Relaxed surfaces of Sc2Ca3Sn3 (P63/mcm)

Miller indices refer to the conventional cell with roughly a = 9.0 Å, c = 6.5 Å. A slab's termination, or an adsorbate's site, needn't be the most stable one. Unless it was free, the lattice is the bulk crystal's, which may come from another functional.

A (0001) slab with H added as an adsorbate (24 Ca, 1 H, 16 Sc and 24 Sn atoms, net moment 3 μB), relaxed in r2SCAN with the first 34 atoms held:
65
Lattice="8.9135 0 0 0 15.4386 0 0 0 28.0631" pbc="T T F"
Sc 8.777 5.128 6.626
Sc 8.777 10.311 6.626
Ca 2.176 0 7.713
Sn 0.865 7.719 7.669
Sn 1.585 3.124 7.796
Sn 1.585 12.314 7.796
Sn 6.224 4.705 7.853
Ca 3.281 5.721 7.876
Ca 3.281 9.717 7.876
Sn 6.224 10.734 7.853
Ca 7.62 1.981 8.071
Ca 6.701 7.719 8.118
Ca 7.62 13.457 8.071
Sn 5.166 0 8.335
Sc 4.341 2.723 9.335
Sc 4.341 12.715 9.335
Sc 8.885 5.159 9.647
Sc 8.885 10.279 9.647
Sn 3.566 0 10.848
Ca 1.142 2.003 11.034
Ca 2.155 7.719 11.047
Ca 1.142 13.436 11.034
Ca 5.583 5.732 11.126
Ca 5.583 9.707 11.126
Ca 6.666 0 11.233
Sn 7.144 3.071 11.192
Sn 2.669 4.701 11.19
Sn 2.669 10.738 11.19
Sn 7.144 12.368 11.192
Sn 7.975 7.719 11.25
Sc 4.486 2.581 12.696
Sc 4.486 12.857 12.696
Sc 8.884 5.138 12.867
Sc 8.884 10.301 12.867
Sn 5.384 0 14.316
Ca 6.792 7.719 14.323
Ca 7.769 1.995 14.444
Sn 1.77 3.005 14.366
Sn 6.225 4.675 14.405
Sn 6.225 10.763 14.405
Sn 1.77 12.434 14.366
Ca 7.769 13.443 14.444
Ca 2.289 0 14.499
Ca 3.308 5.671 14.465
Ca 3.308 9.767 14.465
Sn 0.968 7.719 14.724
Sc 4.455 2.555 15.928
Sc 4.455 12.884 15.928
Sc 0.119 4.995 16.259
Sc 0.119 10.444 16.259
Sn 8.301 7.719 17.224
Ca 6.649 0 17.459
Ca 5.716 5.814 17.578
Ca 5.716 9.625 17.578
Ca 1.139 1.973 17.693
Sn 7.109 3.033 17.701
Sn 7.109 12.405 17.701
Ca 1.139 13.465 17.693
Sn 2.844 4.539 17.754
Sn 2.844 10.9 17.754
Sn 3.577 0 17.884
Ca 2.437 7.719 17.92
H 4.664 7.719 17.993
Sc 4.567 2.588 18.949
Sc 4.567 12.851 18.949

A (0001) slab with H added as an adsorbate (24 Ca, 1 H, 16 Sc and 24 Sn atoms, net moment 3.9 μB), relaxed in r2SCAN with the first 34 atoms held:
65
Lattice="8.9135 0 0 0 15.4386 0 0 0 28.0631" pbc="T T F"
Sc 8.777 5.128 6.626
Sc 8.777 10.311 6.626
Ca 2.176 0 7.713
Sn 0.865 7.719 7.669
Sn 1.585 3.124 7.796
Sn 1.585 12.314 7.796
Sn 6.224 4.705 7.853
Ca 3.281 5.721 7.876
Ca 3.281 9.717 7.876
Sn 6.224 10.734 7.853
Ca 7.62 1.981 8.071
Ca 6.701 7.719 8.118
Ca 7.62 13.457 8.071
Sn 5.166 0 8.335
Sc 4.341 2.723 9.335
Sc 4.341 12.715 9.335
Sc 8.885 5.159 9.647
Sc 8.885 10.279 9.647
Sn 3.566 0 10.848
Ca 1.142 2.003 11.034
Ca 2.155 7.719 11.047
Ca 1.142 13.436 11.034
Ca 5.583 5.732 11.126
Ca 5.583 9.707 11.126
Ca 6.666 0 11.233
Sn 7.144 3.071 11.192
Sn 2.669 4.701 11.19
Sn 2.669 10.738 11.19
Sn 7.144 12.368 11.192
Sn 7.975 7.719 11.25
Sc 4.486 2.581 12.696
Sc 4.486 12.857 12.696
Sc 8.884 5.138 12.867
Sc 8.884 10.301 12.867
Sn 5.376 0 14.3
Ca 6.701 7.719 14.328
Sn 1.791 3.024 14.37
Sn 6.236 4.633 14.367
Sn 6.236 10.806 14.367
Sn 1.791 12.415 14.37
Ca 7.807 1.952 14.477
Ca 3.317 5.714 14.523
Ca 3.317 9.724 14.523
Ca 7.807 13.487 14.477
Ca 2.251 0 14.581
Sn 0.888 7.719 14.712
Sc 4.491 2.552 15.913
Sc 4.491 12.887 15.913
H 0.096 0 16.161
Sc 0.102 4.991 16.235
Sc 0.102 10.448 16.235
Sn 8.193 7.719 17.225
Ca 6.731 0 17.404
Ca 5.732 5.733 17.491
Ca 5.732 9.706 17.491
Ca 1.149 1.93 17.578
Ca 1.149 13.508 17.578
Sn 7.141 3.021 17.724
Sn 2.846 4.571 17.749
Sn 2.846 10.868 17.749
Sn 7.141 12.417 17.724
Ca 2.272 7.719 17.841
Sn 3.621 0 17.861
Sc 4.58 2.584 18.927
Sc 4.58 12.855 18.927

A (0001) slab with N added as an adsorbate (24 Ca, 1 N, 16 Sc and 24 Sn atoms, net moment 3.7 μB), relaxed in r2SCAN with the first 34 atoms held:
65
Lattice="8.9135 0 0 0 15.4386 0 0 0 28.0631" pbc="T T F"
Sc 8.777 5.128 6.626
Sc 8.777 10.311 6.626
Ca 2.176 0 7.713
Sn 0.865 7.719 7.669
Sn 1.585 3.124 7.796
Sn 1.585 12.314 7.796
Sn 6.224 4.705 7.853
Ca 3.281 5.721 7.876
Ca 3.281 9.717 7.876
Sn 6.224 10.734 7.853
Ca 7.62 1.981 8.071
Ca 6.701 7.719 8.118
Ca 7.62 13.457 8.071
Sn 5.166 0 8.335
Sc 4.341 2.723 9.335
Sc 4.341 12.715 9.335
Sc 8.885 5.159 9.647
Sc 8.885 10.279 9.647
Sn 3.566 0 10.848
Ca 1.142 2.003 11.034
Ca 2.155 7.719 11.047
Ca 1.142 13.436 11.034
Ca 5.583 5.732 11.126
Ca 5.583 9.707 11.126
Ca 6.666 0 11.233
Sn 7.144 3.071 11.192
Sn 2.669 4.701 11.19
Sn 2.669 10.738 11.19
Sn 7.144 12.368 11.192
Sn 7.975 7.719 11.25
Sc 4.486 2.581 12.696
Sc 4.486 12.857 12.696
Sc 8.884 5.138 12.867
Sc 8.884 10.301 12.867
Ca 2.172 0 14.207
Sn 5.291 0 14.231
Ca 7.807 1.918 14.242
Ca 7.807 13.521 14.242
Sn 1.787 3.083 14.273
Sn 1.787 12.355 14.273
Ca 6.696 7.719 14.432
Ca 3.338 5.747 14.594
Ca 3.338 9.691 14.594
Sn 6.288 4.571 14.654
Sn 6.288 10.868 14.654
Sn 0.876 7.719 14.759
Sc 4.29 2.617 15.931
Sc 4.29 12.822 15.931
Sc 0.2 5.048 16.242
Sc 0.2 10.39 16.242
Sn 3.404 0 17.164
Ca 6.789 0 17.194
Sn 7.065 3.078 17.27
Sn 8.145 7.719 17.299
Sn 7.065 12.36 17.27
Ca 1.142 2.029 17.566
Ca 1.142 13.409 17.566
Sn 2.852 4.583 17.793
Ca 5.703 5.748 17.759
Ca 5.703 9.691 17.759
Sn 2.852 10.856 17.793
Ca 2.211 7.719 17.997
Sc 4.842 1.691 19.019
Sc 4.842 13.747 19.019
N 5.708 0 19.315

A (0001) slab with N added as an adsorbate (24 Ca, 1 N, 16 Sc and 24 Sn atoms, net moment 3.8 μB), relaxed in r2SCAN with the first 34 atoms held:
65
Lattice="8.9135 0 0 0 15.4386 0 0 0 28.0631" pbc="T T F"
Sc 8.777 5.128 6.626
Sc 8.777 10.311 6.626
Ca 2.176 0 7.713
Sn 0.865 7.719 7.669
Sn 1.585 3.124 7.796
Sn 1.585 12.314 7.796
Sn 6.224 4.705 7.853
Ca 3.281 5.721 7.876
Ca 3.281 9.717 7.876
Sn 6.224 10.734 7.853
Ca 7.62 1.981 8.071
Ca 6.701 7.719 8.118
Ca 7.62 13.457 8.071
Sn 5.166 0 8.335
Sc 4.341 2.723 9.335
Sc 4.341 12.715 9.335
Sc 8.885 5.159 9.647
Sc 8.885 10.279 9.647
Sn 3.566 0 10.848
Ca 1.142 2.003 11.034
Ca 2.155 7.719 11.047
Ca 1.142 13.436 11.034
Ca 5.583 5.732 11.126
Ca 5.583 9.707 11.126
Ca 6.666 0 11.233
Sn 7.144 3.071 11.192
Sn 2.669 4.701 11.19
Sn 2.669 10.738 11.19
Sn 7.144 12.368 11.192
Sn 7.975 7.719 11.25
Sc 4.486 2.581 12.696
Sc 4.486 12.857 12.696
Sc 8.884 5.138 12.867
Sc 8.884 10.301 12.867
Ca 2.215 0 14.122
Sn 1.817 3.041 14.315
Sn 1.817 12.397 14.315
Sn 5.328 0 14.419
Ca 7.802 1.991 14.422
Sn 6.262 4.661 14.384
Ca 6.729 7.719 14.356
Sn 6.262 10.778 14.384
Ca 7.802 13.448 14.422
Ca 3.347 5.732 14.565
Ca 3.347 9.706 14.565
Sn 0.917 7.719 14.748
Sc 4.488 2.737 15.93
Sc 4.488 12.702 15.93
Sc 0.168 4.992 16.251
Sc 0.168 10.447 16.251
Sn 3.698 0 17.086
Sn 8.226 7.719 17.251
Ca 6.857 0 17.463
Ca 1.265 2.017 17.571
Sn 7.24 3.007 17.638
Ca 5.804 5.707 17.608
Ca 5.804 9.731 17.608
Sn 7.24 12.431 17.638
Ca 1.265 13.421 17.571
Sn 2.95 4.56 17.841
Sn 2.95 10.879 17.841
Ca 2.302 7.719 17.949
N 5.017 0 19.015
Sc 4.818 2.006 18.965
Sc 4.818 13.433 18.965

A (0001) slab with N added as an adsorbate (24 Ca, 1 N, 16 Sc and 24 Sn atoms, net moment 6 μB), relaxed in r2SCAN with the first 34 atoms held:
65
Lattice="8.9135 0 0 0 15.4386 0 0 0 28.0631" pbc="T T F"
Sc 8.777 5.128 6.626
Sc 8.777 10.311 6.626
Ca 2.176 0 7.713
Sn 0.865 7.719 7.669
Sn 1.585 3.124 7.796
Sn 1.585 12.314 7.796
Sn 6.224 4.705 7.853
Ca 3.281 5.721 7.876
Ca 3.281 9.717 7.876
Sn 6.224 10.734 7.853
Ca 7.62 1.981 8.071
Ca 6.701 7.719 8.118
Ca 7.62 13.457 8.071
Sn 5.166 0 8.335
Sc 4.341 2.723 9.335
Sc 4.341 12.715 9.335
Sc 8.885 5.159 9.647
Sc 8.885 10.279 9.647
Sn 3.566 0 10.848
Ca 1.142 2.003 11.034
Ca 2.155 7.719 11.047
Ca 1.142 13.436 11.034
Ca 5.583 5.732 11.126
Ca 5.583 9.707 11.126
Ca 6.666 0 11.233
Sn 7.144 3.071 11.192
Sn 2.669 4.701 11.19
Sn 2.669 10.738 11.19
Sn 7.144 12.368 11.192
Sn 7.975 7.719 11.25
Sc 4.486 2.581 12.696
Sc 4.486 12.857 12.696
Sc 8.884 5.138 12.867
Sc 8.884 10.301 12.867
Sn 5.185 0 14.185
Sn 1.794 3.11 14.275
Sn 1.794 12.328 14.275
Ca 6.677 7.719 14.372
Ca 7.874 1.75 14.492
Sn 6.297 4.517 14.544
Ca 3.337 5.749 14.546
Ca 3.337 9.69 14.546
Sn 6.297 10.921 14.544
Ca 7.874 13.689 14.492
Ca 1.973 0 14.571
Sn 0.859 7.719 14.706
Sc 4.329 2.478 15.846
Sc 4.329 12.961 15.846
N 8.891 0 15.953
Sc 0.12 5.045 16.214
Sc 0.12 10.393 16.214
Ca 6.817 0 17.141
Sn 8.126 7.719 17.246
Ca 0.98 1.753 17.283
Ca 0.98 13.685 17.283
Sn 7 3.155 17.418
Sn 7 12.284 17.418
Ca 5.6 5.824 17.589
Ca 5.6 9.615 17.589
Sn 2.718 4.54 17.714
Sn 2.718 10.898 17.714
Sn 3.633 0 17.784
Ca 2.189 7.719 17.87
Sc 4.491 2.575 18.798
Sc 4.491 12.864 18.798

A (0001) slab (24 Ca, 16 Sc and 24 Sn atoms, net moment 2.6 μB), relaxed in r2SCAN with the first 34 atoms held:
64
Lattice="8.9135 0 0 0 15.4386 0 0 0 28.0631" pbc="T T F"
Sc 8.777 5.128 6.626
Sc 8.777 10.311 6.626
Ca 2.176 0 7.713
Sn 0.865 7.719 7.669
Sn 1.585 3.124 7.796
Sn 1.585 12.314 7.796
Sn 6.224 4.705 7.853
Ca 3.281 5.721 7.876
Ca 3.281 9.717 7.876
Sn 6.224 10.734 7.853
Ca 7.62 1.981 8.071
Ca 6.701 7.719 8.118
Ca 7.62 13.457 8.071
Sn 5.166 0 8.335
Sc 4.341 2.723 9.335
Sc 4.341 12.715 9.335
Sc 8.885 5.159 9.647
Sc 8.885 10.279 9.647
Sn 3.566 0 10.848
Ca 1.142 2.003 11.034
Ca 2.155 7.719 11.047
Ca 1.142 13.436 11.034
Ca 5.583 5.732 11.126
Ca 5.583 9.707 11.126
Ca 6.666 0 11.233
Sn 7.144 3.071 11.192
Sn 2.669 4.701 11.19
Sn 2.669 10.738 11.19
Sn 7.144 12.368 11.192
Sn 7.975 7.719 11.25
Sc 4.486 2.581 12.696
Sc 4.486 12.857 12.696
Sc 8.884 5.138 12.867
Sc 8.884 10.301 12.867
Sn 5.374 0 14.306
Ca 6.704 7.719 14.33
Ca 2.267 0 14.44
Ca 7.801 1.963 14.408
Sn 1.794 3.037 14.362
Sn 6.237 4.634 14.375
Sn 6.237 10.805 14.375
Sn 1.794 12.402 14.362
Ca 7.801 13.476 14.408
Ca 3.324 5.72 14.535
Ca 3.324 9.718 14.535
Sn 0.892 7.719 14.71
Sc 4.48 2.543 15.907
Sc 4.48 12.895 15.907
Sc 0.124 4.993 16.228
Sc 0.124 10.446 16.228
Sn 8.209 7.719 17.223
Ca 6.691 0 17.442
Ca 5.751 5.737 17.496
Ca 5.751 9.702 17.496
Ca 1.18 1.982 17.663
Sn 7.15 3.019 17.691
Sn 7.15 12.419 17.691
Ca 1.18 13.457 17.663
Sn 2.87 4.589 17.769
Sn 2.87 10.849 17.769
Sn 3.612 0 17.892
Ca 2.282 7.719 17.852
Sc 4.603 2.589 18.931
Sc 4.603 12.849 18.931
